Relaxed structures from a DFT study of interstitial H near the interface of Si3N4 on Si(001)

They can include metastable forms and reference structures, such as a clean host or a free molecule. Learned potentials proposed many of the starting structures, and made any amorphous part.

A periodic cell (H19N72Si163, charge -1), relaxed in r2SCAN:
254
Lattice="11.5491 0 0 0 11.5491 0 0.5542 0.4135 28.1478" pbc="T T T"
N 6.878 3.533 0.028
N 11.421 5.065 0.066
Si 6.568 8.967 0.063
N 6.565 10.654 0.129
H 0.133 6.028 0.241
N 4.056 3.928 0.468
N 4.171 0.228 0.574
Si 9.738 0.483 0.788
Si 9.953 4.574 0.961
Si 9.72 8.48 0.986
Si 2.501 3.451 1.154
Si 5.662 3.766 1.236
Si 2.564 11.54 1.25
Si 2.817 7.731 1.331
Si 5.665 11.46 1.431
Si 5.212 7.837 1.551
Si 10.014 2.409 2.158
Si 2.131 5.664 2.345
Si 9.772 6.391 2.381
Si 5.888 5.804 2.503
Si 9.628 10.227 2.493
Si 6.13 1.931 2.636
Si 2.167 9.646 2.577
Si 2.283 1.815 2.729
Si 5.716 9.691 2.924
Si 0.189 6.052 3.706
Si 0.182 2.141 3.791
Si 7.865 6.055 3.777
Si 0.101 9.883 3.77
Si 8.298 2.151 3.91
Si 3.972 5.766 3.889
Si 4.205 1.924 4.027
Si 7.813 9.848 3.967
Si 3.842 9.734 4.222
H 9.66 2.083 4.819
Si 0.168 4.104 5.109
Si 7.905 4.115 5.147
Si 0.161 7.925 5.144
Si 0.154 0.222 5.193
Si 7.848 7.886 5.242
Si 7.833 0.227 5.282
Si 4.043 3.911 5.293
Si 3.947 7.697 5.319
Si 3.995 0.13 5.487
Si 9.815 4.066 6.516
Si 9.791 0.173 6.595
Si 2.055 4.028 6.551
Si 6.001 4.037 6.568
Si 2.017 7.844 6.615
Si 5.925 7.831 6.607
Si 9.803 7.86 6.561
Si 5.971 0.148 6.719
Si 2.003 0.195 6.68
Si 9.799 2.15 7.901
Si 9.813 5.948 7.943
Si 2.029 2.149 7.979
Si 5.966 2.138 7.98
Si 2.049 5.926 7.958
Si 5.955 5.927 7.972
Si 5.949 9.733 8.006
Si 2.061 9.765 7.979
Si 9.802 9.773 7.956
Si 7.904 2.146 9.313
Si 11.672 2.149 9.34
Si 3.997 2.151 9.293
Si 7.884 5.948 9.315
Si 11.708 5.936 9.343
Si 3.997 5.956 9.296
Si 7.879 9.731 9.346
Si 4 9.758 9.328
Si 11.709 9.739 9.357
Si 4.008 0.182 10.598
Si 7.884 0.18 10.602
Si 11.71 0.175 10.623
Si 3.989 4.065 10.684
Si 7.874 4.062 10.713
Si 11.71 4.058 10.739
Si 3.998 7.837 10.719
Si 7.865 7.814 10.747
Si 11.726 7.815 10.756
Si 5.943 0.22 11.923
Si 2.095 0.202 11.959
Si 5.908 4.082 12.043
Si 9.793 11.669 11.966
Si 2.102 4.076 12.1
Si 9.791 4.068 12.091
Si 2.109 7.826 12.141
Si 5.91 7.826 12.108
Si 9.791 7.78 12.113
Si 5.878 2.124 13.314
Si 9.803 2.056 13.267
Si 2.068 9.856 13.338
Si 5.97 9.869 13.281
Si 2.14 2.099 13.356
Si 9.792 9.756 13.356
Si 2.133 5.924 13.612
Si 5.877 5.908 13.564
Si 9.798 5.914 13.597
Si 7.85 2.017 14.53
Si 11.723 2.02 14.597
Si 4.042 10.021 14.578
Si 7.858 9.737 14.679
Si 11.702 9.778 14.72
Si 4.022 2.19 14.793
Si 7.807 5.843 14.924
Si 11.757 5.92 14.995
Si 4.023 5.923 15.12
Si 7.848 11.717 15.927
Si 4.118 8.219 15.979
Si 11.639 11.724 16.028
Si 4.012 0.279 16.132
Si 7.869 3.739 16.079
Si 11.719 3.787 16.102
Si 7.769 7.865 16.15
Si 11.838 7.976 16.251
Si 3.998 3.803 16.575
H 9.611 9.788 17.139
Si 9.681 0.677 17.291
Si 9.799 3.151 17.285
Si 9.739 8.299 17.312
Si 2.358 8.678 17.403
Si 6.029 11.7 17.392
Si 1.992 11.786 17.405
Si 5.907 8.529 17.47
Si 6.176 3.217 17.645
Si 1.813 3.309 17.736
N 6.072 10.132 18.188
N 2.112 10.246 18.267
N 6.285 1.549 18.458
N 1.632 1.639 18.488
N 2.773 7.434 18.558
N 5.66 7.377 18.748
H 6.384 6.665 18.807
N 9.815 3.998 18.874
N 6.659 4.336 18.945
N 1.347 4.528 18.943
H 11.588 7.181 18.913
H 6.805 10.095 18.907
N 4.027 5.101 19.439
Si 4.184 6.834 19.415
N 11.134 9.89 19.447
Si 9.93 11.156 19.407
Si 1.359 7.333 19.552
Si 9.824 8.714 19.617
Si 8.236 4.068 19.671
Si 11.341 4.248 19.76
Si 1.248 10.149 19.8
Si 0.79 1.366 20.056
N 8.751 10.077 20.127
N 10.676 0.869 20.232
Si 6.427 1.685 20.217
Si 5.38 4.302 20.189
Si 2.481 4.894 20.269
H 10.056 1.65 20.418
N 7.837 2.619 20.611
N 1.638 8.733 20.56
N 5.118 2.705 20.701
N 0.514 2.926 20.658
N 1.755 6.332 20.827
N 1.598 11.535 20.815
H 4.018 10.264 20.87
N 9.304 7.76 20.987
H 6.141 8.668 21.035
N 8.405 5.048 21.084
N 4.165 7.174 21.189
N 10.963 5.068 21.27
N 6.004 0.56 21.503
Si 2.588 7.727 21.541
H 6.532 5.795 21.605
Si 8.36 9.215 21.607
N 5.794 5.105 21.664
Si 9.607 6.151 21.685
N 6.633 9.216 21.74
N 3.105 4.373 21.814
N 4 10.396 21.883
Si 11.262 3.487 22.047
Si 8.313 3.587 21.992
Si 4.899 1.794 22.158
Si 4.299 5.705 22.217
Si 2.665 11.472 22.237
Si 5.713 10.571 22.296
N 3.184 1.574 22.362
N 9.797 2.774 22.375
H 11.608 8.773 22.509
Si 2.52 3.106 22.839
H 11.041 11.562 22.806
N 11.32 7.97 23.056
N 2.422 8.08 23.125
N 0.836 3.04 23.217
N 8.98 9.538 23.232
N 9.3 6.417 23.416
N 8.004 3.807 23.701
N 5.455 2.032 23.813
Si 9.83 8.083 23.839
N 2.111 10.837 23.811
N 10.907 11.518 23.816
N 8.236 0.942 23.854
Si 9.118 2.412 23.901
N 4.233 5.946 23.918
Si 1.116 7.428 23.944
N 6.065 10.821 24.002
N 1.372 5.785 24.093
H 4.452 7.922 24.243
Si 9.242 11.079 24.184
Si 2.682 9.246 24.33
Si 6.602 0.88 24.447
N 3.099 3.527 24.374
H 0.615 5.271 24.538
Si 8.399 5.327 24.478
Si 2.842 5.201 24.749
N 4.318 8.822 24.693
Si 11.999 2.744 24.843
Si 0.814 11.539 24.783
N 7.052 6.304 24.881
Si 5.508 5.64 25.024
N 10.292 2.515 25.064
Si 4.482 2.793 25.073
N 1.416 8.431 25.336
Si 5.575 9.768 25.293
N 1.309 1.486 25.533
N 10.106 8.398 25.56
N 5.256 4.136 25.791
N 11.961 4.085 25.902
N 8.819 10.835 25.854
N 9.124 4.889 26.002
N 6.589 1.008 26.186
Si 10.315 3.727 26.246
N 11.907 10.712 26.154
N 3.939 1.728 26.313
N 6.992 8.843 26.277
Si 11.674 9.036 26.276
Si 6.781 7.081 26.446
Si 8.825 9.225 26.363
N 2.834 5.339 26.484
N 4.757 10.581 26.518
N 5.207 6.516 26.57
Si 2.321 1.72 26.947
Si 5.051 0.632 27.009
H 4.066 10.032 27.013
Si 8.015 11.941 27.035
Si 4.461 5.057 27.08
Si 1.434 4.583 27.16
H 10.26 3.256 27.622
Si 8.6 5.087 27.681
N 7.811 6.589 27.68
Si 12.011 11.081 27.836
N 9.062 1.333 27.878
N 2.074 3.188 27.935
H 2.99 8.327 28.047
N 11.609 9.248 28.037
N 2.053 11.889 28
H 7.785 2.983 28.128
H 8.391 7.318 28.083
N 8.848 9.01 28.071

A periodic cell (H19N72Si163, net moment 1 μB), relaxed in r2SCAN:
254
Lattice="11.5491 0 0 0 11.5491 0 0.5542 0.4135 28.1478" pbc="T T T"
N 6.866 3.548 0.029
Si 6.529 8.965 0.017
N 11.408 5.046 0.089
N 6.535 10.653 0.111
H 0.127 6.008 0.263
N 4.034 3.93 0.464
N 4.144 0.226 0.571
Si 9.714 0.485 0.798
Si 9.671 8.516 0.937
Si 9.917 4.608 0.968
Si 2.481 3.433 1.141
Si 5.641 3.803 1.212
Si 2.538 11.505 1.232
Si 2.784 7.694 1.339
Si 5.634 11.421 1.41
Si 5.189 7.83 1.532
Si 9.98 2.405 2.228
Si 9.726 6.495 2.297
Si 2.108 5.609 2.351
Si 5.87 5.809 2.509
Si 9.622 10.229 2.481
Si 6.001 1.919 2.575
Si 2.147 9.618 2.575
Si 2.277 1.784 2.709
Si 5.704 9.673 2.919
Si 8.048 2.165 3.725
Si 0.134 6.028 3.667
Si 7.875 6.066 3.749
Si 0.222 2.134 3.807
H 10.644 4.857 3.752
Si 0.081 9.849 3.766
Si 3.952 5.746 3.899
Si 7.815 9.85 3.947
Si 4.159 1.913 4.059
Si 3.831 9.716 4.217
Si 7.979 4.089 5.105
Si 0.172 0.194 5.2
Si 7.897 0.268 5.226
Si 0.307 4.034 5.225
Si 0.13 7.879 5.157
Si 7.84 7.886 5.236
Si 4.089 3.903 5.317
Si 3.938 7.68 5.318
Si 4.011 0.101 5.495
Si 9.874 4.047 6.528
Si 9.814 0.166 6.603
Si 6.068 4.023 6.56
Si 2.009 7.796 6.614
Si 5.923 7.824 6.6
Si 9.784 7.841 6.569
Si 2.022 0.168 6.697
Si 6.019 0.172 6.688
Si 2.163 3.963 6.661
Si 9.831 2.136 7.924
Si 2.082 2.085 8.045
Si 5.998 2.134 7.984
Si 2.077 5.902 7.989
Si 5.98 5.918 7.963
Si 9.822 5.932 7.952
Si 2.068 9.727 7.973
Si 5.975 9.74 7.977
Si 9.807 9.756 7.958
Si 4.048 2.117 9.331
Si 7.926 2.133 9.324
Si 4.029 5.94 9.304
Si 7.895 5.933 9.323
Si 4.023 9.749 9.308
Si 7.886 9.723 9.346
Si 11.701 2.128 9.365
Si 11.723 5.914 9.35
Si 11.721 9.725 9.356
Si 7.901 0.166 10.61
Si 4.038 11.698 10.616
Si 11.724 11.702 10.636
Si 4.011 4.05 10.694
Si 7.887 4.05 10.723
Si 4.028 7.83 10.711
Si 7.88 7.804 10.748
Si 11.723 4.043 10.753
Si 11.735 7.801 10.755
Si 5.966 0.197 11.939
Si 2.114 0.187 11.964
Si 9.806 11.652 11.975
Si 2.12 4.065 12.105
Si 5.924 4.069 12.055
Si 9.803 4.057 12.099
Si 2.128 7.818 12.128
Si 5.928 7.815 12.112
Si 9.804 7.769 12.115
Si 9.811 2.043 13.271
Si 5.887 2.108 13.319
Si 2.082 9.841 13.338
Si 5.99 9.852 13.295
Si 2.151 2.087 13.357
Si 9.802 9.742 13.364
Si 2.147 5.919 13.608
Si 5.888 5.899 13.568
Si 9.807 5.905 13.6
Si 7.858 2.005 14.532
Si 11.732 2.012 14.596
Si 4.054 10.01 14.581
Si 7.872 9.722 14.692
Si 11.714 9.768 14.72
Si 4.03 2.181 14.795
Si 7.816 5.835 14.928
Si 11.768 5.916 14.992
Si 4.031 5.917 15.122
Si 7.854 11.708 15.929
Si 4.124 8.212 15.983
Si 11.645 11.717 16.025
Si 4.016 0.271 16.133
Si 7.87 3.73 16.077
Si 11.722 3.782 16.097
Si 7.774 7.852 16.159
Si 11.844 7.969 16.252
Si 3.998 3.797 16.574
H 9.617 9.781 17.13
Si 9.686 0.674 17.286
Si 9.8 3.147 17.281
Si 9.744 8.293 17.311
Si 2.36 8.677 17.402
Si 6.032 11.694 17.392
Si 1.993 11.784 17.405
Si 5.91 8.524 17.476
Si 6.174 3.213 17.641
Si 1.811 3.306 17.733
N 6.077 10.127 18.188
N 2.11 10.244 18.265
N 6.283 1.547 18.454
N 1.627 1.638 18.485
N 2.771 7.434 18.557
H 6.384 6.664 18.818
N 5.66 7.375 18.756
N 9.809 3.996 18.868
N 6.652 4.335 18.939
N 1.341 4.526 18.938
H 11.584 7.179 18.906
H 6.811 10.092 18.907
N 4.021 5.101 19.437
Si 4.18 6.834 19.415
N 11.128 9.892 19.445
Si 9.925 11.157 19.403
Si 1.353 7.332 19.546
Si 9.819 8.715 19.613
Si 8.23 4.067 19.664
Si 11.334 4.25 19.755
Si 1.241 10.148 19.796
Si 0.78 1.368 20.052
N 8.742 10.079 20.116
N 10.666 0.871 20.232
Si 6.419 1.686 20.212
Si 5.374 4.303 20.184
Si 2.474 4.893 20.264
H 10.045 1.654 20.408
N 7.827 2.62 20.608
N 1.629 8.732 20.556
N 5.107 2.707 20.692
N 0.506 2.928 20.656
N 1.746 6.33 20.822
N 1.588 11.536 20.808
H 3.998 10.253 20.867
N 9.292 7.763 20.982
H 6.123 8.665 21.033
N 8.393 5.051 21.076
N 4.156 7.173 21.191
N 10.952 5.072 21.263
N 5.99 0.563 21.499
Si 2.578 7.724 21.536
H 6.519 5.796 21.604
Si 8.344 9.219 21.592
N 5.784 5.102 21.664
Si 9.594 6.153 21.675
N 6.618 9.22 21.73
N 3.093 4.373 21.813
N 3.986 10.396 21.879
Si 11.248 3.493 22.041
Si 8.297 3.593 21.987
Si 4.883 1.798 22.148
Si 4.287 5.702 22.213
Si 2.652 11.475 22.226
Si 5.698 10.574 22.284
N 3.168 1.577 22.358
N 9.783 2.784 22.376
H 11.594 8.766 22.482
Si 2.502 3.108 22.834
H 11.02 11.585 22.785
N 11.303 7.974 23.044
N 2.405 8.078 23.12
N 0.818 3.046 23.216
N 8.961 9.547 23.221
N 9.283 6.422 23.409
N 7.987 3.814 23.699
N 8.215 0.952 23.84
N 5.436 2.038 23.807
Si 9.811 8.09 23.82
N 2.093 10.842 23.801
N 10.887 11.535 23.795
Si 9.1 2.42 23.896
N 4.213 5.946 23.916
Si 1.096 7.432 23.935
N 6.046 10.827 23.994
N 1.35 5.789 24.094
H 4.426 7.925 24.241
Si 9.224 11.092 24.162
Si 2.658 9.251 24.317
Si 6.583 0.886 24.434
N 3.078 3.529 24.374
H 0.589 5.276 24.53
Si 8.384 5.332 24.469
Si 2.82 5.203 24.744
N 4.291 8.826 24.691
Si 11.977 2.748 24.839
Si 0.793 11.548 24.761
N 7.033 6.305 24.875
Si 5.49 5.637 25.016
N 10.269 2.515 25.07
Si 4.463 2.796 25.064
N 1.392 8.44 25.327
Si 5.548 9.775 25.277
N 1.29 1.49 25.526
N 10.081 8.408 25.543
N 5.238 4.136 25.789
N 8.801 10.855 25.838
N 11.938 4.085 25.906
N 9.107 4.895 26.001
N 11.875 10.727 26.133
N 6.572 1.017 26.179
Si 10.295 3.729 26.247
N 3.921 1.732 26.31
N 6.963 8.85 26.258
Si 11.646 9.05 26.253
Si 8.798 9.242 26.329
Si 6.759 7.084 26.43
N 2.811 5.334 26.485
N 4.743 10.584 26.516
N 5.188 6.517 26.567
Si 2.302 1.715 26.933
Si 7.997 0.401 27.026
Si 5.035 0.637 26.997
H 4.019 10.049 26.977
Si 4.439 5.059 27.069
Si 1.413 4.577 27.159
H 10.238 3.268 27.632
Si 8.582 5.106 27.67
N 7.786 6.604 27.674
Si 11.984 11.09 27.812
N 9.027 1.336 27.904
N 2.051 3.178 27.936
N 8.808 9.037 28.034
N 11.579 9.27 28.017
N 2.031 11.881 27.987
H 7.761 2.995 28.117
H 8.378 7.336 28.057
H 2.944 8.284 28.058

A periodic cell (H19N72Si163, charge +1), relaxed in r2SCAN:
254
Lattice="11.5491 0 0 0 11.5491 0 0.5542 0.4135 28.1478" pbc="T T T"
N 6.881 3.523 0.026
Si 6.568 8.932 0.019
N 11.413 5.034 0.089
N 6.561 10.619 0.111
H 0.123 5.999 0.26
N 4.049 3.931 0.462
N 4.145 0.193 0.556
Si 9.726 0.438 0.762
Si 9.927 4.576 0.957
Si 9.723 8.47 0.956
Si 2.49 3.455 1.138
Si 5.654 3.79 1.196
Si 2.543 11.506 1.23
Si 2.817 7.717 1.318
Si 5.627 11.369 1.386
Si 5.214 7.821 1.528
Si 10.047 2.359 2.151
Si 2.131 5.658 2.337
Si 9.791 6.399 2.373
Si 5.959 1.871 2.525
Si 5.877 5.798 2.506
Si 9.639 10.199 2.483
Si 2.163 9.628 2.572
Si 2.287 1.801 2.7
Si 5.711 9.656 2.925
Si 8.089 1.835 3.493
Si 0.197 6.064 3.702
Si 7.869 6.128 3.747
Si 0.222 2.142 3.793
Si 0.105 9.879 3.769
Si 3.964 5.779 3.889
Si 7.823 9.831 3.939
Si 4.161 1.922 4.066
Si 3.838 9.73 4.218
H 7.844 3.167 4.347
Si 0.195 4.115 5.101
Si 0.172 7.928 5.15
Si 0.177 0.218 5.195
Si 7.902 0.214 5.254
Si 4.045 3.933 5.295
Si 3.945 7.702 5.325
Si 7.848 7.913 5.272
Si 7.924 4.398 5.351
Si 4.004 0.114 5.497
Si 9.83 0.182 6.61
Si 2.065 4.032 6.571
Si 5.96 4.072 6.637
Si 9.889 4.076 6.574
Si 2.021 7.852 6.624
Si 5.918 7.856 6.616
Si 9.818 7.872 6.565
Si 2.016 0.204 6.698
Si 6.003 0.198 6.693
Si 9.809 2.146 7.939
Si 2.04 2.155 7.993
Si 5.981 2.151 8.004
Si 2.053 5.937 7.968
Si 5.95 5.979 8.013
Si 9.823 5.981 7.975
Si 2.069 9.771 7.986
Si 5.972 9.771 7.992
Si 9.811 9.776 7.969
Si 4.004 2.162 9.309
Si 7.91 2.158 9.339
Si 3.988 5.975 9.32
Si 7.888 5.96 9.338
Si 4.017 9.786 9.319
Si 11.691 2.156 9.362
Si 11.724 5.944 9.365
Si 7.886 9.747 9.353
Si 11.722 9.752 9.367
Si 4.015 0.194 10.608
Si 7.891 0.188 10.618
Si 11.716 0.182 10.639
Si 3.996 4.077 10.696
Si 7.881 4.075 10.734
Si 4.009 7.865 10.722
Si 11.716 4.066 10.758
Si 7.874 7.832 10.76
Si 11.731 7.83 10.767
Si 5.948 0.23 11.933
Si 2.103 0.212 11.97
Si 9.799 11.677 11.978
Si 2.11 4.085 12.112
Si 5.912 4.092 12.056
Si 9.798 4.078 12.106
Si 2.118 7.844 12.145
Si 5.916 7.836 12.115
Si 9.799 7.791 12.124
Si 5.881 2.132 13.322
Si 9.806 2.063 13.276
Si 2.072 9.867 13.346
Si 5.976 9.878 13.288
Si 2.146 2.108 13.365
Si 9.797 9.765 13.366
Si 2.141 5.938 13.615
Si 5.88 5.919 13.571
Si 9.803 5.924 13.606
Si 7.853 2.023 14.535
Si 11.727 2.026 14.602
Si 4.047 10.028 14.582
Si 7.862 9.742 14.685
Si 11.706 9.785 14.726
Si 4.026 2.197 14.8
Si 7.811 5.85 14.928
Si 11.763 5.93 14.998
Si 4.027 5.93 15.127
Si 7.851 11.723 15.928
Si 4.123 8.226 15.981
Si 11.641 11.73 16.031
Si 4.015 0.284 16.134
Si 7.871 3.745 16.079
Si 11.722 3.794 16.101
Si 7.771 7.87 16.152
Si 11.841 7.983 16.254
Si 4 3.809 16.58
H 9.612 9.792 17.132
Si 9.682 0.683 17.291
Si 9.802 3.156 17.283
Si 9.741 8.304 17.31
Si 2.361 8.683 17.403
Si 6.031 11.702 17.392
Si 1.994 11.79 17.405
Si 5.91 8.534 17.473
Si 6.177 3.22 17.643
Si 1.814 3.31 17.734
N 6.077 10.136 18.187
N 2.113 10.249 18.263
N 1.633 1.643 18.484
N 6.286 1.553 18.453
N 2.774 7.435 18.552
N 5.662 7.377 18.744
H 6.388 6.667 18.805
N 9.815 4.001 18.87
N 6.659 4.338 18.942
N 1.346 4.529 18.938
H 11.585 7.178 18.905
H 6.811 10.1 18.906
N 4.027 5.099 19.436
Si 4.185 6.833 19.408
N 11.132 9.892 19.442
Si 9.929 11.158 19.406
Si 1.357 7.33 19.543
Si 9.825 8.715 19.614
Si 8.236 4.069 19.666
Si 11.341 4.251 19.756
Si 1.245 10.149 19.795
Si 0.788 1.368 20.051
N 8.749 10.078 20.124
N 10.674 0.872 20.23
Si 6.427 1.686 20.212
Si 5.38 4.302 20.186
Si 2.479 4.892 20.263
H 10.053 1.656 20.402
N 7.836 2.618 20.607
N 1.634 8.732 20.553
N 5.116 2.705 20.696
N 0.515 2.928 20.655
N 1.753 6.331 20.82
N 1.594 11.535 20.809
H 4.007 10.245 20.866
N 9.303 7.76 20.985
H 6.134 8.654 21.037
N 8.401 5.048 21.082
N 4.166 7.172 21.184
N 10.961 5.068 21.267
N 6.002 0.56 21.499
Si 2.588 7.724 21.527
H 6.525 5.796 21.601
Si 8.353 9.213 21.596
N 5.792 5.101 21.666
Si 9.604 6.148 21.674
N 6.627 9.211 21.734
N 3.1 4.372 21.812
N 3.996 10.392 21.877
Si 11.257 3.487 22.04
Si 8.307 3.587 21.986
Si 4.893 1.793 22.147
Si 4.294 5.702 22.208
Si 2.662 11.471 22.224
Si 5.708 10.568 22.279
N 3.18 1.572 22.359
N 9.792 2.776 22.377
H 11.605 8.753 22.469
Si 2.513 3.103 22.83
H 11.033 11.57 22.792
N 11.318 7.97 23.046
N 2.422 8.072 23.114
N 0.828 3.037 23.214
N 8.971 9.535 23.229
N 9.296 6.414 23.411
N 7.997 3.803 23.701
N 5.447 2.029 23.81
Si 9.826 8.079 23.819
N 2.11 10.833 23.804
N 10.9 11.521 23.803
N 8.23 0.939 23.852
Si 9.111 2.41 23.895
N 4.224 5.94 23.915
Si 1.113 7.424 23.927
N 6.061 10.818 23.992
N 1.362 5.782 24.088
H 4.448 7.915 24.222
Si 9.237 11.076 24.167
Si 2.68 9.241 24.311
Si 6.594 0.876 24.431
N 3.085 3.522 24.374
H 0.595 5.267 24.507
Si 8.396 5.323 24.463
Si 2.83 5.197 24.739
N 4.314 8.81 24.684
Si 11.989 2.736 24.834
Si 0.808 11.532 24.762
N 7.047 6.294 24.879
Si 5.5 5.631 25.011
N 10.281 2.504 25.068
Si 4.472 2.79 25.06
N 1.419 8.422 25.326
Si 5.566 9.762 25.269
N 1.295 1.477 25.532
N 10.108 8.386 25.549
N 5.247 4.13 25.789
N 8.821 10.831 25.85
N 11.951 4.075 25.904
N 9.121 4.887 26
N 11.896 10.702 26.135
N 6.579 0.998 26.181
Si 10.309 3.72 26.238
Si 11.673 9.023 26.249
N 3.927 1.726 26.311
N 6.995 8.831 26.278
Si 8.833 9.218 26.341
Si 6.775 7.066 26.433
N 2.821 5.33 26.484
N 4.755 10.565 26.508
N 5.2 6.512 26.568
Si 2.308 1.713 26.932
Si 5.035 0.621 26.981
H 4.041 10.022 26.974
Si 8.003 11.927 27.017
Si 4.449 5.056 27.062
Si 1.423 4.572 27.153
H 10.247 3.262 27.625
Si 8.591 5.083 27.662
N 7.79 6.577 27.69
Si 12.009 11.057 27.807
N 9.031 1.318 27.898
N 2.06 3.177 27.941
H 2.986 8.313 28.037
N 11.615 9.239 28.024
N 2.031 11.881 27.994
H 7.772 2.968 28.107
H 8.397 7.306 28.057
N 8.853 8.992 28.055
